Relaxed point defects in SrTe2Tl2 (P-3m1)

Each is one defect in a periodic cell, named by the atoms that it adds and removes. Nearby atoms may have rearranged, and its site needn't be the most stable one. Unless it was free, the lattice is the bulk crystal's, which may come from another functional.

One Te vacancy (Sr10Te19Tl20, charge +2), relaxed in r2SCAN+rVV10:
49
Lattice="11.5775 -4.0106 0 6.9465 4.0106 -10.0794 4.631 8.0211 10.0794" pbc="T T T"
Te 9.234 2.722 -8.104
Te 13.966 2.688 -8.096
Tl 11.566 1.324 -6.321
Tl 16.058 1.253 -6.164
Tl 9.493 5.232 -6.154
Tl 11.583 -1.338 -3.778
Tl 4.491 2.671 -3.791
Tl 13.823 2.676 -3.754
Tl 18.643 2.731 -3.819
Tl 11.628 6.583 -3.776
Tl 9.262 2.612 -3.738
Tl 16.205 6.723 -3.742
Te 6.821 1.362 -2.055
Te 16.293 1.41 -2.086
Te 11.552 9.269 -2.072
Te 9.245 5.319 -1.996
Te 13.914 5.324 -1.974
Te 18.526 5.341 -1.991
Te 11.57 1.284 -1.888
Te 2.248 1.364 -1.877
Sr 14.092 0.115 -0.151
Sr 9.078 0.099 -0.139
Sr 11.563 11.82 -0.14
Sr 4.603 -0.005 0.024
Sr 6.954 4.023 -0.007
Sr 11.594 4.017 -0.001
Sr 16.233 4.023 0.016
Sr 9.257 8.002 -0.001
Sr 13.901 8.011 0
Sr 18.522 8.025 -0.003
Te 9.314 2.632 1.949
Te 13.88 2.611 1.982
Te 4.593 2.686 1.964
Te 6.965 6.669 1.963
Te 11.599 6.689 1.962
Te 16.228 6.693 1.965
Te 20.881 6.745 1.975
Tl 18.514 5.323 3.745
Tl 6.986 1.367 3.769
Tl 4.653 5.348 3.801
Tl 9.272 5.352 3.757
Tl 13.903 5.353 3.752
Tl 11.568 9.34 3.789
Tl 11.569 1.511 3.901
Tl 13.885 2.738 6.324
Tl 11.576 6.63 6.298
Tl 6.969 6.727 6.301
Te 9.238 5.362 8.12
Te 13.927 5.38 8.179

One Te vacancy (Sr10Te19Tl20, charge -2), relaxed in r2SCAN+rVV10:
49
Lattice="11.5775 -4.0106 0 6.9465 4.0106 -10.0794 4.631 8.0211 10.0794" pbc="T T T"
Te 9.215 2.727 -8.161
Te 13.914 2.722 -8.142
Tl 16.84 1.827 -6.899
Tl 9.504 5.264 -6.154
Tl 13.578 5.266 -6.199
Tl 11.534 1.857 -6.143
Tl 13.984 2.683 -3.861
Tl 16.278 6.554 -3.875
Tl 11.502 -1.315 -3.835
Tl 4.553 2.793 -3.795
Tl 9.366 2.822 -3.806
Tl 11.582 6.484 -3.807
Tl 18.454 2.685 -3.706
Te 11.592 1.326 -2.002
Te 6.868 1.388 -1.987
Te 13.94 5.312 -1.955
Te 2.236 1.37 -1.94
Te 18.504 5.348 -1.853
Te 9.283 5.377 -1.874
Te 11.537 9.401 -1.908
Te 16.178 1.292 -1.823
Sr 9.194 0.054 -0.099
Sr 11.53 -3.987 -0.003
Sr 4.612 0.012 -0.022
Sr 13.833 0.002 0.011
Sr 11.612 3.984 0.021
Sr 13.901 8.011 0.009
Sr 7.007 4.001 0.074
Sr 16.208 3.977 0.098
Sr 18.475 8.03 0.067
Sr 9.279 8.062 0.077
Te 4.604 2.714 1.921
Te 9.36 2.602 1.959
Te 13.877 2.608 2.025
Te 11.606 6.681 1.982
Te 16.189 6.66 2.014
Te 20.862 6.778 2.028
Te 7.015 6.682 2.052
Tl 11.574 0.486 3.182
Tl 9.298 5.203 3.788
Tl 4.63 5.311 3.832
Tl 13.869 5.314 3.79
Tl 18.514 5.422 3.789
Tl 11.596 9.387 3.809
Tl 13.79 2.573 6.29
Tl 6.897 6.664 6.338
Tl 11.546 6.719 6.313
Te 9.235 5.33 8.095
Te 13.827 5.341 8.129

One Te vacancy (Sr10Te19Tl20, charge -1, atomic moments summing to 0.3 μB), relaxed in r2SCAN+rVV10:
49
Lattice="11.5775 -4.0106 0 6.9465 4.0106 -10.0794 4.631 8.0211 10.0794" pbc="T T T"
Te 9.233 2.724 -8.157
Te 13.913 2.716 -8.149
Tl 16.748 1.812 -6.771
Tl 11.549 1.598 -6.256
Tl 9.42 5.31 -6.214
Tl 13.998 2.667 -3.858
Tl 11.522 -1.322 -3.797
Tl 4.536 2.816 -3.81
Tl 9.339 2.78 -3.793
Tl 11.594 6.535 -3.783
Tl 16.281 6.567 -3.826
Tl 18.5 2.709 -3.715
Te 11.596 1.331 -1.98
Te 6.869 1.392 -2.025
Te 13.93 5.3 -1.951
Te 16.212 1.341 -1.861
Te 2.244 1.381 -1.932
Te 9.278 5.366 -1.891
Te 11.532 9.371 -1.947
Te 18.494 5.331 -1.847
Sr 9.179 0.055 -0.121
Sr 4.615 0.014 -0.035
Sr 13.885 0.03 -0.006
Sr 6.989 4.012 0.048
Sr 11.601 3.988 0.03
Sr 13.891 8.009 -0.002
Sr 23.115 8.01 -0.023
Sr 16.192 3.992 0.119
Sr 18.489 8.03 0.05
Sr 9.275 8.054 0.079
Te 4.62 2.701 1.932
Te 9.316 2.597 1.963
Te 7 6.678 2.049
Te 11.603 6.682 1.991
Te 16.194 6.705 2.034
Te 20.867 6.791 2.032
Te 13.846 2.602 2.052
Tl 11.519 0.564 3.307
Tl 6.811 1.302 3.804
Tl 9.3 5.229 3.793
Tl 4.63 5.308 3.825
Tl 13.864 5.312 3.806
Tl 18.534 5.406 3.791
Tl 11.594 9.392 3.799
Tl 13.771 2.588 6.293
Tl 6.911 6.686 6.336
Tl 11.542 6.694 6.312
Te 9.235 5.331 8.101
Te 13.845 5.337 8.126

One Sr vacancy (Sr9Te20Tl20, charge -2), relaxed in r2SCAN+rVV10:
49
Lattice="11.5775 -4.0106 0 6.9465 4.0106 -10.0794 4.631 8.0211 10.0794" pbc="T T T"
Te 13.921 2.682 -8.141
Te 9.363 2.634 -7.981
Tl 11.649 1.288 -6.294
Tl 16.207 1.295 -6.332
Tl 9.245 5.333 -6.303
Tl 11.597 -1.379 -3.755
Tl 18.479 2.64 -3.765
Tl 4.673 2.674 -3.755
Tl 13.902 2.684 -3.757
Tl 11.567 6.656 -3.788
Tl 16.193 6.704 -3.76
Tl 9.22 2.648 -3.745
Te 11.567 9.295 -2.07
Te 11.579 1.34 -1.962
Te 2.374 1.369 -2.023
Te 18.502 5.342 -1.99
Te 6.937 1.313 -1.896
Te 16.166 1.333 -1.921
Te 9.231 5.344 -1.949
Te 13.879 5.365 -1.935
Sr 9.316 -0.087 -0.009
Sr 13.847 -0.075 0.024
Sr 4.554 -0.01 0.023
Sr 6.942 3.997 0.004
Sr 11.577 4.009 -0.001
Sr 16.212 4.021 -0.008
Sr 18.6 8.029 -0.028
Sr 9.306 8.093 -0.027
Sr 13.84 8.104 0.007
Te 9.275 2.654 1.932
Te 13.924 2.674 1.946
Te 6.988 6.685 1.918
Te 16.218 6.703 1.892
Te 4.652 2.676 1.985
Te 20.78 6.65 2.018
Te 11.575 6.679 1.96
Te 11.589 -1.277 2.069
Tl 13.936 5.37 3.742
Tl 6.961 1.314 3.757
Tl 11.587 1.363 3.784
Tl 9.25 5.332 3.756
Tl 18.483 5.345 3.752
Tl 4.675 5.378 3.76
Tl 11.558 9.4 3.751
Tl 13.911 2.684 6.299
Tl 6.945 6.723 6.328
Tl 11.506 6.728 6.289
Te 13.792 5.383 7.977
Te 9.233 5.336 8.137

One interstitial Te atom (Sr10Te21Tl20, charge -2), relaxed in r2SCAN+rVV10:
51
Lattice="11.5775 -4.0106 0 6.9465 4.0106 -10.0794 4.631 8.0211 10.0794" pbc="T T T"
Te 9.102 2.599 -8.251
Te 13.741 2.732 -8.222
Tl 16.061 1.31 -6.417
Tl 11.447 1.404 -6.385
Tl 8.919 5.219 -6.382
Tl 15.219 4.724 -6.082
Tl 11.392 -1.397 -3.932
Tl 11.369 6.458 -3.862
Tl 13.9 2.524 -3.795
Tl 4.579 2.701 -3.806
Tl 8.949 2.793 -3.768
Tl 18.51 2.662 -3.709
Te 2.145 1.32 -2.186
Te 11.33 1.324 -2.198
Te 13.986 5.32 -2.18
Te 11.399 9.23 -2.066
Te 16.172 1.279 -1.931
Te 6.751 1.396 -1.883
Te 18.552 5.29 -1.88
Te 8.837 5.159 -1.683
Sr 11.589 4.073 -0.305
Sr 13.646 -0.001 -0.249
Sr 13.855 7.999 -0.202
Sr 4.4 0.044 -0.073
Sr 9.129 0.002 -0.121
Sr 16.181 4.001 -0.046
Sr 9.166 7.913 0.043
Sr 18.423 8.024 -0.039
Sr 6.754 3.854 0.561
Te 13.78 2.699 1.678
Te 11.363 -1.411 1.807
Te 4.027 2.612 1.845
Te 9.59 2.632 1.776
Te 11.649 6.682 1.763
Te 16.103 6.714 1.897
Te 20.803 6.676 1.852
Te 6.833 6.788 2.094
Tl 13.745 5.232 3.617
Tl 11.478 9.269 3.638
Tl 11.749 1.201 3.657
Tl 4.279 5.241 3.72
Tl 9.311 5.241 3.743
Tl 18.459 5.483 3.745
Te 6.799 3.371 4.373
Tl 6.767 6.331 6.045
Tl 9.494 2.84 6.229
Tl 13.755 2.646 6.262
Tl 11.482 6.823 6.267
Te 13.727 5.345 8.028
Te 9.198 5.422 8.031
Sr 16.105 3.962 9.891

One interstitial Te atom (Sr10Te21Tl20, charge -1, atomic moments summing to 0.6 μB), relaxed in r2SCAN+rVV10:
51
Lattice="11.5775 -4.0106 0 6.9465 4.0106 -10.0794 4.631 8.0211 10.0794" pbc="T T T"
Te 9.124 2.616 -8.225
Te 13.792 2.691 -8.195
Tl 16.131 1.255 -6.41
Tl 11.461 1.379 -6.375
Tl 8.917 5.184 -6.306
Tl 15.284 4.64 -6.12
Tl 11.451 -1.411 -3.896
Tl 13.87 2.54 -3.796
Tl 4.579 2.675 -3.804
Tl 9.027 2.709 -3.761
Tl 18.461 2.657 -3.762
Tl 11.224 6.522 -3.832
Te 13.89 5.357 -2.193
Te 2.205 1.301 -2.103
Te 11.409 1.281 -2.138
Te 11.415 9.278 -2.079
Te 18.472 5.321 -1.968
Te 16.168 1.281 -1.947
Te 6.774 1.356 -1.911
Te 8.875 5.18 -1.772
Sr 11.568 4.064 -0.285
Sr 13.729 -0.005 -0.167
Sr 9.16 -0.03 -0.119
Sr 16.136 4.027 -0.088
Sr 13.815 7.998 -0.15
Sr 4.466 0.023 -0.012
Sr 9.159 7.948 -0.032
Sr 18.424 8.017 -0.048
Sr 6.785 3.892 0.36
Te 9.538 2.627 1.741
Te 13.785 2.717 1.701
Te 11.455 -1.4 1.83
Te 11.567 6.673 1.798
Te 20.789 6.661 1.839
Te 16.104 6.702 1.899
Te 4.211 2.648 2.041
Te 6.841 6.78 1.994
Tl 13.743 5.278 3.628
Tl 11.465 9.281 3.647
Tl 11.725 1.262 3.652
Tl 9.18 5.207 3.689
Tl 18.455 5.446 3.72
Tl 4.376 5.533 3.749
Te 6.612 3.185 4.202
Tl 6.811 6.445 6.131
Tl 13.752 2.668 6.255
Tl 9.345 2.811 6.268
Tl 11.449 6.771 6.257
Te 13.739 5.335 8.016
Te 9.175 5.413 8.073
Sr 16.109 3.969 9.917

One interstitial Sr atom (Sr11Te20Tl20, charge +2), relaxed in r2SCAN+rVV10:
51
Lattice="11.5775 -4.0106 0 6.9465 4.0106 -10.0794 4.631 8.0211 10.0794" pbc="T T T"
Te 9.287 2.57 -8.146
Te 13.92 2.588 -8.115
Tl 16.121 1.046 -6.395
Tl 11.583 1.137 -6.404
Sr 9.408 5.188 -6.249
Tl 16.75 3.541 -4.123
Tl 8.945 7.93 -4.071
Tl 9.229 2.294 -3.85
Tl 13.645 2.416 -3.862
Tl 12.021 6.571 -3.938
Tl 11.635 -1.449 -3.84
Tl 4.634 2.539 -3.833
Te 9.322 5.228 -2.421
Te 11.526 9.241 -2.176
Te 16.149 1.222 -2.069
Te 14.104 5.234 -2.129
Te 18.589 5.338 -2.108
Te 2.309 1.234 -1.998
Te 6.952 1.215 -2.002
Te 11.53 1.178 -1.975
Sr 6.978 3.966 -0.204
Sr 11.659 3.969 -0.233
Sr 16.299 3.892 -0.058
Sr 9.301 7.876 -0.137
Sr 13.954 7.951 -0.132
Sr 18.558 7.995 -0.061
Sr 4.655 -0.061 -0.032
Sr 13.891 -0.106 -0.011
Sr 11.593 11.938 -0.049
Sr 9.289 -0.053 0.075
Te 9.35 2.745 1.766
Te 13.952 2.651 1.831
Te 20.863 6.513 1.802
Te 7.041 6.584 1.825
Te 11.644 6.61 1.757
Te 16.271 6.59 1.823
Te 4.727 2.616 1.936
Te 11.621 -1.458 2.123
Tl 7.175 1.306 3.635
Tl 11.602 1.469 3.596
Tl 18.563 5.235 3.642
Tl 13.911 5.35 3.575
Tl 9.352 5.359 3.624
Tl 4.68 5.364 3.657
Tl 11.522 9.186 3.656
Tl 9.368 2.905 6.149
Tl 14.033 3.099 6.152
Tl 11.638 6.617 6.246
Tl 7.002 6.667 6.192
Te 9.28 5.349 8.061
Te 13.935 5.39 8.161

One interstitial Sr atom (Sr11Te20Tl20, charge +1, atomic moments summing to 0.4 μB), relaxed in r2SCAN+rVV10:
51
Lattice="11.5775 -4.0106 0 6.9465 4.0106 -10.0794 4.631 8.0211 10.0794" pbc="T T T"
Te 13.934 2.598 -8.151
Te 9.309 2.592 -8.12
Tl 16.121 1.037 -6.457
Tl 11.637 1.16 -6.373
Sr 9.366 5.228 -6.279
Tl 17.004 3.304 -4.317
Tl 20.124 3.68 -4.174
Tl 13.747 2.642 -3.878
Tl 11.853 6.728 -3.875
Tl 11.657 -1.432 -3.839
Tl 9.251 2.385 -3.822
Tl 4.644 2.572 -3.842
Te 9.315 5.237 -2.28
Te 16.136 1.24 -2.08
Te 14 5.312 -2.059
Te 18.596 5.359 -2.104
Te 11.644 9.302 -2.055
Te 6.956 1.232 -2.022
Te 11.555 1.22 -2.011
Te 2.339 1.255 -2
Sr 6.946 3.979 -0.189
Sr 11.649 3.977 -0.185
Sr 9.325 7.886 -0.159
Sr 4.666 -0.073 -0.052
Sr 16.284 3.927 -0.117
Sr 13.964 7.962 -0.063
Sr 18.586 8 -0.084
Sr 11.615 11.966 -0.053
Sr 9.299 -0.052 0
Sr 13.892 -0.078 -0.042
Te 9.316 2.727 1.76
Te 13.976 2.661 1.835
Te 20.884 6.515 1.794
Te 7.023 6.615 1.811
Te 11.633 6.61 1.831
Te 16.306 6.598 1.836
Te 4.703 2.613 1.922
Te 11.604 -1.422 2.037
Tl 11.58 1.491 3.56
Tl 9.297 5.335 3.648
Tl 13.949 5.331 3.633
Tl 7.157 1.281 3.689
Tl 18.572 5.231 3.65
Tl 4.667 5.338 3.676
Tl 11.535 9.207 3.684
Tl 9.293 2.731 6.173
Tl 14.124 2.847 6.182
Tl 11.632 6.589 6.246
Tl 7.027 6.657 6.223
Te 9.293 5.311 8.058
Te 13.958 5.355 8.098

One interstitial Tl atom (Sr10Te20Tl21, charge +3), relaxed in r2SCAN+rVV10:
51
Lattice="11.5775 -4.0106 0 6.9465 4.0106 -10.0794 4.631 8.0211 10.0794" pbc="T T T"
Te 9.371 2.584 -8.054
Te 14.103 2.633 -8.11
Tl 11.806 1.295 -6.271
Tl 16.234 1.147 -6.232
Tl 9.308 5.422 -5.367
Tl 9.254 2.529 -3.822
Tl 13.938 2.704 -3.844
Tl 18.403 2.829 -3.766
Tl 16.215 6.654 -3.834
Tl 11.792 6.752 -3.761
Tl 11.662 -1.385 -3.723
Tl 4.484 2.629 -3.721
Te 6.925 1.328 -2.103
Te 11.578 1.385 -2.074
Te 9.27 5.359 -2.092
Te 16.229 1.371 -2.044
Te 13.903 5.311 -2.013
Te 18.515 5.369 -2.002
Te 11.541 9.331 -2.036
Te 2.278 1.324 -1.647
Sr 9.283 0.034 -0.154
Sr 4.917 -0.193 -0.087
Sr 13.901 0.32 -0.088
Sr 6.992 4.011 -0.149
Sr 22.845 7.872 -0.097
Sr 13.873 7.977 -0.089
Sr 11.566 4.056 -0.034
Sr 16.241 4.053 -0.002
Sr 9.227 7.972 -0.027
Sr 18.507 8.004 -0.032
Tl 2.322 1.309 1.414
Te 9.257 2.648 1.87
Te 4.708 2.713 1.947
Te 6.921 6.593 1.92
Te 11.58 6.715 1.937
Te 16.207 6.745 1.942
Te 11.526 -1.311 1.982
Te 13.908 2.797 1.983
Te 20.746 6.588 1.984
Tl 18.406 5.242 3.735
Tl 9.243 5.311 3.708
Tl 7.074 1.278 3.764
Tl 11.592 1.494 3.76
Tl 4.586 5.457 3.8
Tl 13.896 5.47 3.774
Tl 11.458 9.307 3.782
Tl 13.858 2.686 6.238
Tl 11.491 6.629 6.178
Tl 6.95 6.758 6.357
Te 9.227 5.287 8.035
Te 13.828 5.37 7.999

One interstitial Tl atom (Sr10Te20Tl21, charge +1), relaxed in r2SCAN+rVV10:
51
Lattice="11.5775 -4.0106 0 6.9465 4.0106 -10.0794 4.631 8.0211 10.0794" pbc="T T T"
Sr 18.504 0.027 -10.042
Te 9.316 2.728 -8.024
Te 13.869 2.736 -8.01
Tl 11.532 0.908 -6.299
Tl 16.215 1.365 -6.273
Tl 8.874 5.588 -6.299
Tl 11.636 4.063 -5.917
Tl 4.563 2.647 -3.794
Tl 13.922 2.647 -3.75
Tl 11.547 6.821 -3.753
Tl 11.563 -1.39 -3.707
Tl 9.206 2.681 -3.741
Tl 18.468 2.754 -3.721
Te 13.937 5.424 -2.089
Te 11.547 1.349 -1.999
Te 16.185 1.293 -1.974
Te 6.871 1.371 -1.977
Te 9.234 5.398 -2.004
Te 18.543 5.399 -1.95
Te 2.284 1.334 -1.927
Te 11.58 9.429 -1.936
Sr 9.19 0.063 -0.064
Sr 16.218 3.977 -0.09
Sr 11.666 4.1 -0.123
Sr 4.621 0.041 0.006
Sr 13.876 0.016 -0.004
Sr 6.955 4.04 -0.013
Sr 9.278 8.057 0.008
Sr 13.91 8.062 -0.02
Sr 18.528 8.054 0.042
Te 9.416 2.788 1.823
Te 11.468 -1.232 1.871
Te 13.915 2.704 1.919
Te 16.208 6.575 1.87
Te 6.967 6.708 1.941
Te 11.628 6.724 1.939
Te 4.65 2.692 2.049
Te 20.848 6.713 2.007
Tl 11.611 1.411 3.74
Tl 9.3 5.418 3.73
Tl 7.367 1.677 3.758
Tl 13.871 5.328 3.757
Tl 18.509 5.325 3.764
Tl 4.641 5.441 3.775
Tl 11.575 9.354 3.796
Tl 13.914 2.72 6.321
Tl 9.393 2.799 6.333
Tl 6.964 6.708 6.322
Tl 11.577 6.707 6.314
Te 9.273 5.402 8.147
Te 13.852 5.367 8.142

One interstitial Tl atom (Sr10Te20Tl21, charge +2, atomic moments summing to 0.6 μB), relaxed in r2SCAN+rVV10:
51
Lattice="11.5775 -4.0106 0 6.9465 4.0106 -10.0794 4.631 8.0211 10.0794" pbc="T T T"
Te 14.003 2.646 -8.141
Te 9.339 2.45 -7.983
Tl 11.784 1.237 -6.275
Tl 16.16 1.213 -6.263
Tl 9.313 5.402 -5.389
Tl 11.636 -1.399 -3.756
Tl 9.249 2.509 -3.801
Tl 4.505 2.64 -3.774
Tl 13.918 2.698 -3.843
Tl 18.381 2.797 -3.769
Tl 16.218 6.677 -3.832
Tl 11.785 6.779 -3.761
Te 6.905 1.329 -2.081
Te 11.575 1.354 -2.055
Te 9.281 5.367 -2.097
Te 16.2 1.352 -2.033
Te 13.903 5.326 -2.017
Te 18.51 5.356 -2.013
Te 11.575 9.355 -2.015
Te 2.288 1.337 -1.765
Sr 4.821 -0.138 -0.075
Sr 9.248 0.028 -0.128
Sr 13.893 0.233 -0.056
Sr 6.998 4.029 -0.137
Sr 11.583 4.032 -0.051
Sr 22.931 7.928 -0.075
Sr 13.884 7.966 -0.053
Sr 16.235 4.029 -0.023
Sr 9.253 8.002 -0.046
Sr 18.508 8.003 -0.038
Tl 2.322 1.314 1.508
Te 9.271 2.673 1.862
Te 6.962 6.65 1.893
Te 11.562 6.675 1.923
Te 16.233 6.688 1.93
Te 11.408 -1.228 2.031
Te 4.831 2.782 1.994
Te 13.918 2.767 1.968
Te 20.787 6.628 1.957
Tl 9.232 5.311 3.701
Tl 18.461 5.272 3.721
Tl 7.091 1.284 3.753
Tl 11.573 1.507 3.76
Tl 13.898 5.442 3.752
Tl 4.652 5.483 3.781
Tl 11.456 9.271 3.785
Tl 13.88 2.673 6.244
Tl 11.505 6.629 6.212
Tl 6.965 6.758 6.323
Te 13.835 5.35 8.026
Te 9.223 5.3 8.058

Te in place of one Sr atom (Sr9Te21Tl20, charge -2), relaxed in r2SCAN+rVV10:
50
Lattice="11.5775 -4.0106 0 6.9465 4.0106 -10.0794 4.631 8.0211 10.0794" pbc="T T T"
Te 13.993 2.725 -8.164
Te 9.579 2.602 -7.605
Tl 16.232 1.406 -6.27
Tl 9.21 5.438 -6.281
Tl 11.976 1.196 -6.173
Tl 11.576 6.444 -3.914
Tl 4.733 2.754 -3.756
Tl 11.628 -1.375 -3.729
Tl 9.157 2.699 -3.701
Tl 18.523 2.708 -3.732
Tl 13.941 2.82 -3.718
Tl 16.203 6.726 -3.67
Te 2.437 1.427 -2.025
Te 11.603 1.411 -2.003
Te 16.178 1.408 -1.915
Te 18.542 5.341 -1.912
Te 9.249 5.449 -1.884
Te 6.885 1.304 -1.843
Te 13.848 5.497 -1.847
Te 11.415 10.432 -0.465
Sr 9.339 -0.07 -0.086
Sr 13.865 -0.03 -0.007
Sr 6.926 3.999 -0.01
Sr 11.568 4.043 0.009
Sr 16.196 4.056 0.014
Sr 18.756 8.029 0.007
Sr 4.509 -0.036 0.106
Sr 9.251 8.098 0.158
Sr 13.761 8.216 0.169
Te 16.276 6.78 1.816
Te 11.598 -1.443 1.882
Te 9.281 2.611 1.871
Te 4.646 2.672 1.964
Te 13.875 2.686 1.951
Te 6.932 6.633 1.951
Te 11.561 6.628 2.08
Te 20.584 6.588 2.396
Tl 11.502 1.171 3.675
Tl 6.995 1.335 3.723
Tl 4.601 5.35 3.678
Tl 14.057 5.435 3.73
Tl 9.242 5.22 3.766
Tl 18.188 5.241 3.855
Tl 11.563 9.354 3.882
Tl 13.468 2.899 6.025
Tl 7.51 7 6.137
Tl 11.33 6.761 6.323
Te 4.711 5.602 6.98
Te 13.725 5.464 7.867
Te 9.206 5.288 8.298

Te in place of one Sr atom (Sr9Te21Tl20, charge +1, atomic moments summing to 0.5 μB), relaxed in r2SCAN+rVV10:
50
Lattice="11.5775 -4.0106 0 6.9465 4.0106 -10.0794 4.631 8.0211 10.0794" pbc="T T T"
Te 9.087 2.787 -8.255
Te 13.856 2.67 -8.093
Tl 11.444 1.374 -6.402
Tl 16.169 1.304 -6.262
Tl 9.288 5.362 -6.28
Tl 11.619 -1.325 -3.802
Tl 4.645 2.679 -3.765
Tl 9.238 2.698 -3.76
Tl 13.845 2.66 -3.768
Tl 18.515 2.66 -3.763
Tl 16.236 6.671 -3.794
Tl 11.589 6.826 -3.658
Te 2.336 1.341 -2.031
Te 6.947 1.314 -1.969
Te 11.528 1.331 -1.968
Te 16.19 1.343 -1.973
Te 18.521 5.332 -1.975
Te 9.277 5.381 -1.97
Te 13.874 5.364 -1.989
Te 11.58 9.602 -1.838
Sr 4.624 0.019 -0.027
Sr 9.242 -0.01 0.019
Sr 13.894 -0.022 -0.045
Sr 6.952 4.013 -0.002
Sr 11.579 4.009 -0.003
Sr 16.208 4.005 -0.005
Sr 9.265 8.039 0.037
Sr 13.917 8.028 -0.025
Sr 18.535 7.999 0.021
Te 11.579 -1.582 1.832
Te 13.882 2.638 1.962
Te 4.638 2.686 1.967
Te 9.284 2.654 1.982
Te 6.971 6.675 1.966
Te 11.633 6.688 1.963
Te 16.213 6.703 1.962
Te 20.823 6.676 2.025
Tl 11.571 1.193 3.651
Tl 6.923 1.348 3.789
Tl 13.922 5.319 3.753
Tl 18.515 5.338 3.758
Tl 4.645 5.358 3.755
Tl 9.314 5.357 3.762
Tl 11.54 9.343 3.797
Tl 13.871 2.657 6.273
Tl 6.99 6.713 6.255
Tl 11.715 6.642 6.396
Te 9.302 5.348 8.088
Te 14.072 5.231 8.25
Te 4.633 8.02 10.077

Te in place of one Sr atom (Sr9Te21Tl20, charge -1, atomic moments summing to 0.6 μB), relaxed in r2SCAN+rVV10:
50
Lattice="11.5775 -4.0106 0 6.9465 4.0106 -10.0794 4.631 8.0211 10.0794" pbc="T T T"
Te 13.945 2.708 -8.126
Te 9.417 2.632 -7.81
Tl 16.252 1.421 -6.282
Tl 9.201 5.423 -6.296
Tl 11.767 1.257 -6.243
Tl 11.571 6.468 -3.876
Tl 13.905 2.739 -3.751
Tl 11.628 -1.382 -3.741
Tl 4.603 2.689 -3.724
Tl 9.189 2.698 -3.713
Tl 18.529 2.712 -3.729
Tl 16.224 6.696 -3.69
Te 11.577 1.366 -1.994
Te 6.883 1.347 -1.886
Te 2.343 1.371 -1.95
Te 16.18 1.372 -1.947
Te 18.562 5.346 -1.892
Te 9.257 5.416 -1.896
Te 13.859 5.411 -1.895
Te 11.522 10.536 -0.231
Sr 9.3 -0.072 -0.071
Sr 13.864 -0.029 0.005
Sr 6.924 4.021 0.012
Sr 11.575 4.008 0.02
Sr 16.212 4.024 0.009
Sr 18.65 8.074 -0.03
Sr 4.544 -0.006 0.075
Sr 9.309 8.061 0.093
Sr 13.798 8.089 0.101
Te 11.586 -1.39 1.928
Te 9.267 2.613 1.884
Te 16.284 6.753 1.853
Te 4.646 2.688 1.988
Te 13.903 2.681 1.965
Te 6.981 6.7 1.978
Te 11.58 6.628 2.069
Te 20.79 6.701 2.147
Tl 11.517 1.222 3.696
Tl 6.987 1.345 3.743
Tl 4.63 5.369 3.732
Tl 14.046 5.401 3.75
Tl 9.264 5.223 3.776
Tl 18.423 5.38 3.772
Tl 11.554 9.344 3.887
Tl 13.522 2.857 6.079
Tl 7.429 6.994 6.156
Tl 11.34 6.763 6.312
Te 4.697 5.571 7.215
Te 13.717 5.449 7.878
Te 9.179 5.304 8.25

Te in place of one Tl atom (Sr10Te21Tl19, charge +1), relaxed in r2SCAN+rVV10:
50
Lattice="11.5775 -4.0106 0 6.9465 4.0106 -10.0794 4.631 8.0211 10.0794" pbc="T T T"
Te 9.258 2.67 -8.065
Te 13.909 2.713 -8.079
Tl 11.614 1.274 -6.324
Tl 9.146 5.348 -6.347
Tl 16.248 1.366 -6.22
Te 19.433 3.272 -3.853
Tl 11.589 -1.325 -3.768
Tl 9.145 2.622 -3.838
Tl 13.913 2.675 -3.769
Tl 11.609 6.684 -3.793
Tl 16.143 6.701 -3.829
Tl 4.59 2.703 -3.75
Te 2.277 1.284 -1.973
Te 6.88 1.323 -1.961
Te 16.114 1.301 -1.956
Te 11.497 1.404 -2.015
Te 18.484 5.208 -2.034
Te 9.065 5.406 -2.025
Te 13.926 5.353 -1.955
Te 11.551 9.3 -1.95
Sr 13.824 -0.024 -0.051
Sr 4.596 -0.022 0.014
Sr 9.237 0.021 -0.047
Sr 16.137 3.878 0.036
Sr 6.778 3.984 0.007
Sr 11.661 4.028 -0.016
Sr 13.931 8.015 0.015
Sr 11.567 11.998 -0.012
Sr 9.291 8.031 0.108
Sr 18.585 8.117 0.052
Te 11.532 -1.36 1.916
Te 9.316 2.733 1.883
Te 16.293 6.62 1.881
Te 13.806 2.609 2.045
Te 4.545 2.654 2.027
Te 6.954 6.646 1.974
Te 11.623 6.67 1.974
Te 20.838 6.698 1.988
Tl 11.463 1.223 3.697
Tl 6.961 1.393 3.731
Tl 4.622 5.34 3.787
Tl 18.529 5.314 3.79
Tl 9.285 5.353 3.768
Tl 13.958 5.361 3.76
Tl 11.539 9.34 3.781
Tl 13.985 2.691 6.267
Tl 6.957 6.646 6.324
Tl 11.58 6.676 6.311
Te 9.291 5.301 8.123
Te 13.892 5.36 8.105

Sr in place of one Te atom (Sr11Te19Tl20, charge +2), relaxed in r2SCAN+rVV10:
50
Lattice="11.5775 -4.0106 0 6.9465 4.0106 -10.0794 4.631 8.0211 10.0794" pbc="T T T"
Te 13.804 2.794 -8.014
Te 9.165 2.861 -8.043
Tl 16.445 1.783 -6.595
Sr 8.568 5.791 -6.612
Tl 11.337 0.936 -6.303
Tl 11.573 4.076 -5.925
Tl 13.933 2.621 -3.876
Tl 4.443 2.705 -3.838
Tl 11.463 -1.391 -3.742
Tl 9.116 2.749 -3.723
Tl 18.471 2.826 -3.659
Tl 11.424 6.775 -3.739
Te 13.855 5.413 -2.168
Te 11.461 1.362 -2.052
Te 6.814 1.413 -1.989
Te 16.201 1.357 -2.016
Te 11.444 9.415 -1.998
Te 2.161 1.396 -1.881
Te 9.169 5.407 -1.921
Te 18.411 5.351 -1.882
Sr 9.129 0.038 -0.12
Sr 13.828 0.132 -0.138
Sr 11.615 4.102 -0.128
Sr 22.985 8.001 -0.072
Sr 13.803 8.073 -0.081
Sr 4.547 0.067 -0.039
Sr 16.076 3.972 -0.023
Sr 6.876 4.052 0.021
Sr 9.184 8.1 0.071
Sr 18.415 8.077 0.051
Te 9.365 2.722 1.782
Te 16.078 6.621 1.865
Te 11.549 6.74 1.929
Te 13.74 2.626 1.991
Te 4.459 2.733 2.032
Te 6.885 6.719 1.978
Te 20.776 6.852 2.067
Tl 11.335 0.872 3.37
Tl 9.248 5.372 3.724
Tl 7.286 1.761 3.769
Tl 13.742 5.307 3.765
Tl 18.41 5.393 3.751
Tl 4.564 5.486 3.817
Tl 11.465 9.356 3.797
Tl 13.669 2.652 6.252
Tl 9.39 2.77 6.28
Tl 11.468 6.742 6.299
Tl 6.872 6.765 6.325
Te 9.178 5.422 8.126
Te 13.742 5.351 8.103
